Relaxed structures from a DFT study of AlEt3 adsorbed on a free monolayer of h-BN

They can include metastable forms and reference structures, such as a clean host or a free molecule. Learned potentials proposed many of the starting structures, and made any amorphous part.

A slab (AlB25C6H15N25), relaxed in r2SCAN+rVV10 with the first atom held:
72
Lattice="12.5026 0 0 -6.2513 10.8276 0 0 0 21" pbc="T T F"
B 0 1.444 5.028
N 1.25 0.724 5.024
N 3.751 0.724 5.025
N 6.252 0.724 5.021
N 8.752 0.725 5.008
N 11.253 0.724 5.009
B 2.501 1.446 5.028
B 5.001 1.446 5.025
B 7.502 1.446 5.017
B 10.002 1.445 5.011
N -0.001 2.89 5.048
N 2.5 2.89 5.026
N 5.001 2.89 5.021
N 7.502 2.89 5.019
N 10.003 2.89 5.019
B 1.251 3.612 5.033
B 3.751 3.612 5.018
B 6.251 3.612 5.018
B 8.752 3.611 5.028
N 1.25 5.055 5.014
N 3.751 5.055 5.003
N 6.251 5.055 5.007
N 8.752 5.056 5.035
B 2.502 5.777 5.001
B 5.001 5.777 5.002
B 7.5 5.778 5.009
N -2.5 7.22 5.011
N 0.001 7.22 5.031
N 2.501 7.221 4.991
N 5.001 7.221 4.997
N 7.502 7.221 4.995
B -3.751 7.943 5.003
B -1.25 7.943 5.023
B 1.252 7.944 5.007
B 3.751 7.943 4.996
B 6.251 7.943 4.999
N -3.751 9.386 5.008
N -1.25 9.386 5.017
N 1.251 9.386 5.007
N 3.751 9.386 5
N 6.252 9.386 5.005
B -5.001 10.108 5.013
B -2.501 10.108 5.019
B 0.001 10.108 5.017
B 2.501 10.108 5.005
B 5.001 10.108 5.006
B -1.251 3.605 5.078
B -2.506 5.782 5.07
B 0.007 5.78 5.07
N -1.25 5.056 5.167
H 1.552 6.448 7.548
H 11.077 1.964 7.56
H 9.157 3.719 7.626
H 0.98 3.912 7.63
H -3.834 6.788 7.552
H -1.352 7.566 7.617
Al -1.239 5.069 8.21
C 10.483 2.202 8.446
C 9.93 3.632 8.399
C 0.671 4.631 8.398
C 1.638 5.821 8.439
C -1.816 6.942 8.391
C -3.33 7.184 8.437
H 9.694 1.446 8.519
H 2.685 5.513 8.516
H -3.588 8.245 8.508
H 11.143 2.061 9.305
H 9.39 3.847 9.332
H 0.754 4.061 9.335
H 1.43 6.471 9.293
H -3.784 6.685 9.297
H -1.36 7.305 9.324

A slab (AlB25C6H15N25), relaxed in r2SCAN+rVV10 with the first atom held:
72
Lattice="12.5026 0 0 -6.2513 10.8276 0 0 0 21" pbc="T T F"
B 0 1.444 5.028
N 1.251 0.722 5.022
N 6.25 0.723 5.041
N 8.751 0.723 5.02
N 11.252 0.722 5.024
B 2.5 1.444 5.045
B 7.502 1.443 5.043
B 10.002 1.444 5.027
N 0.001 2.888 5.033
N 2.502 2.888 5.043
N 10.002 2.888 5.035
B -1.25 3.61 5.041
B 1.25 3.61 5.041
B 8.753 3.61 5.046
N -1.25 5.053 5.049
N 1.251 5.053 5.049
N 6.251 5.051 5.041
N 8.752 5.053 5.048
B 2.499 5.776 5.046
B 5.001 5.775 5.043
B 7.502 5.775 5.039
N -2.501 7.218 5.048
N 0 7.219 5.049
N 2.5 7.218 5.034
N 5.001 7.217 5.02
N 7.501 7.218 5.03
B -3.751 7.94 5.039
B 1.25 7.941 5.039
B 3.75 7.94 5.026
B 6.251 7.94 5.025
N -3.751 9.384 5.034
N -1.251 9.384 5.048
N 1.25 9.384 5.03
N 3.75 9.384 5.023
N 6.251 9.384 5.023
B -5.001 10.105 5.028
B -2.501 10.104 5.046
B 0 10.105 5.039
B 2.5 10.106 5.025
B 5.001 10.106 5.024
N 3.751 0.723 5.061
B 5.002 1.434 5.119
N 7.501 2.887 5.06
B 3.742 3.613 5.12
B 6.259 3.615 5.119
N 3.751 5.052 5.061
B -2.5 5.775 5.051
B 0 5.775 5.051
B -1.251 7.94 5.05
N 5.001 2.887 5.25
H 4.944 0.317 7.601
H 7.48 0.842 7.585
H 1.996 1.76 7.591
H 7.258 4.12 7.597
H 2.804 4.223 7.603
H 5.533 6.055 7.591
Al 5.003 2.887 8.011
C 5.423 0.984 8.326
C 3.145 3.475 8.328
C 6.443 4.201 8.325
C 6.904 0.622 8.488
C 2.093 2.372 8.491
C 6.016 5.664 8.49
H 1.097 2.769 8.716
H 6.859 6.326 8.713
H 0.805 10.389 8.714
H 4.897 0.761 9.268
H 7.367 1.193 9.296
H 2.355 1.687 9.301
H 6.902 3.855 9.264
H 3.215 4.043 9.269
H 5.294 5.779 9.302

A slab (AlB25C6H15N25), relaxed in r2SCAN+rVV10 with the first atom held:
72
Lattice="12.5026 0 0 -6.2513 10.8276 0 0 0 21" pbc="T T F"
B 0 1.444 5.028
N 3.752 0.737 4.89
N 6.254 0.737 4.896
N 8.756 0.737 4.91
N 11.257 0.738 4.911
B 2.503 1.458 4.933
B 5.003 1.459 4.898
B 7.504 1.458 4.908
B 10.005 1.457 4.932
N 2.5 2.902 4.938
N 5.002 2.902 4.908
N 7.504 2.902 4.912
B 3.754 3.624 4.925
B 6.253 3.624 4.914
B 8.752 3.625 4.925
N -1.247 5.065 4.912
N 3.753 5.067 4.932
N 6.254 5.067 4.918
N 8.755 5.067 4.913
B -2.498 5.79 4.9
B 0.002 5.79 4.924
B 2.505 5.79 4.934
B 5.004 5.79 4.923
B 7.504 5.79 4.914
N -2.497 7.232 4.886
N 0.003 7.232 4.882
N 2.503 7.233 4.908
N 5.004 7.233 4.914
N 7.504 7.233 4.908
B -3.748 7.954 4.898
B -1.248 7.955 4.883
B 1.253 7.955 4.895
B 3.754 7.955 4.907
B 6.254 7.954 4.912
N -3.749 9.399 4.898
N -1.248 9.398 4.883
N 1.253 9.399 4.891
N 3.754 9.399 4.896
N 6.254 9.399 4.911
B -4.999 10.119 4.92
B -2.498 10.12 4.891
B 0.003 10.12 4.891
B 2.504 10.12 4.9
B 5.004 10.12 4.905
N 1.251 0.738 4.956
N 10.006 2.902 4.955
B -1.26 3.633 5.026
B 1.265 3.63 5.042
N 1.252 5.066 4.965
N 0 2.902 5.21
H 2.946 1.592 7.388
H -2.236 4.349 7.446
H -0.387 6.146 7.404
H -0.066 0.272 7.625
H 2.26 4.061 7.572
H 10.791 0.865 7.651
Al -0.072 2.888 7.695
C 11.793 1.049 8.054
C -1.371 4.321 8.117
C 1.803 3.28 8.192
C 2.76 2.092 8.341
C -0.811 5.733 8.323
H 3.737 2.384 8.741
H -1.57 6.443 8.669
H 2.353 1.332 9.011
H -1.794 3.971 9.072
H -0.006 5.739 9.062
H 1.691 3.764 9.175
C 11.754 0.884 9.585
H 5.185 10.71 9.89
H 0.232 1.056 10.039
H 11.061 1.592 10.049

A slab (AlB25C6H15N25), relaxed in r2SCAN+rVV10 with the first atom held:
72
Lattice="12.5026 0 0 -6.2513 10.8276 0 0 0 21" pbc="T T F"
B 0 1.444 5.028
N 6.261 0.714 4.933
N 8.762 0.714 4.934
B 5.012 1.436 4.938
B 7.512 1.436 4.928
B 10.011 1.437 4.942
N 0.011 2.877 4.919
N 5.011 2.879 4.916
N 7.512 2.879 4.916
N 10.013 2.879 4.924
B -1.24 3.601 4.915
B 3.763 3.602 4.938
B 6.262 3.601 4.912
B 8.762 3.601 4.916
N -1.239 5.044 4.912
N 1.261 5.043 4.934
N 3.761 5.044 4.923
N 6.262 5.045 4.904
N 8.763 5.045 4.907
B -2.49 5.766 4.916
B 0.01 5.766 4.929
B 2.511 5.766 4.933
B 5.012 5.766 4.911
B 7.512 5.766 4.903
N -2.49 7.21 4.929
N 0.01 7.21 4.939
N 2.512 7.21 4.934
N 5.012 7.211 4.908
N 7.513 7.21 4.901
B -3.74 7.93 4.937
B -1.24 7.931 4.946
B 1.261 7.932 4.942
B 3.762 7.932 4.928
B 6.262 7.931 4.91
N 1.261 9.376 4.944
N 3.763 9.376 4.937
N 6.264 9.377 4.933
B 0.01 10.098 4.948
B 2.511 10.098 4.941
N 3.759 0.714 4.969
N 11.264 0.715 4.972
N 2.511 2.877 4.983
B 1.26 3.601 4.953
N -3.742 9.376 4.991
N -1.241 9.376 4.959
B -4.993 10.085 5.042
B -2.489 10.098 4.983
B 5.011 10.097 4.955
B 2.521 1.44 5.053
N 1.258 0.714 5.206
H 4.014 2.275 7.396
H 7.377 8.327 7.403
H 5.367 9.954 7.505
H -2.719 10.582 7.635
H -0.659 2.624 7.655
H 0.943 3.328 7.653
Al 1.141 0.74 7.797
C 0.341 2.523 8.09
C 6.226 10.02 8.183
C 3.047 0.512 8.263
C 6.897 8.65 8.329
C 3.921 1.766 8.358
H 6.193 7.862 8.616
H 4.937 1.549 8.703
H 3.497 2.497 9.05
H -4.821 8.671 9.09
H 5.774 10.295 9.15
H 3.002 0.036 9.255
C 0.25 2.734 9.615
H -0.152 3.717 9.876
H -0.4 1.991 10.086
H 1.228 2.653 10.098
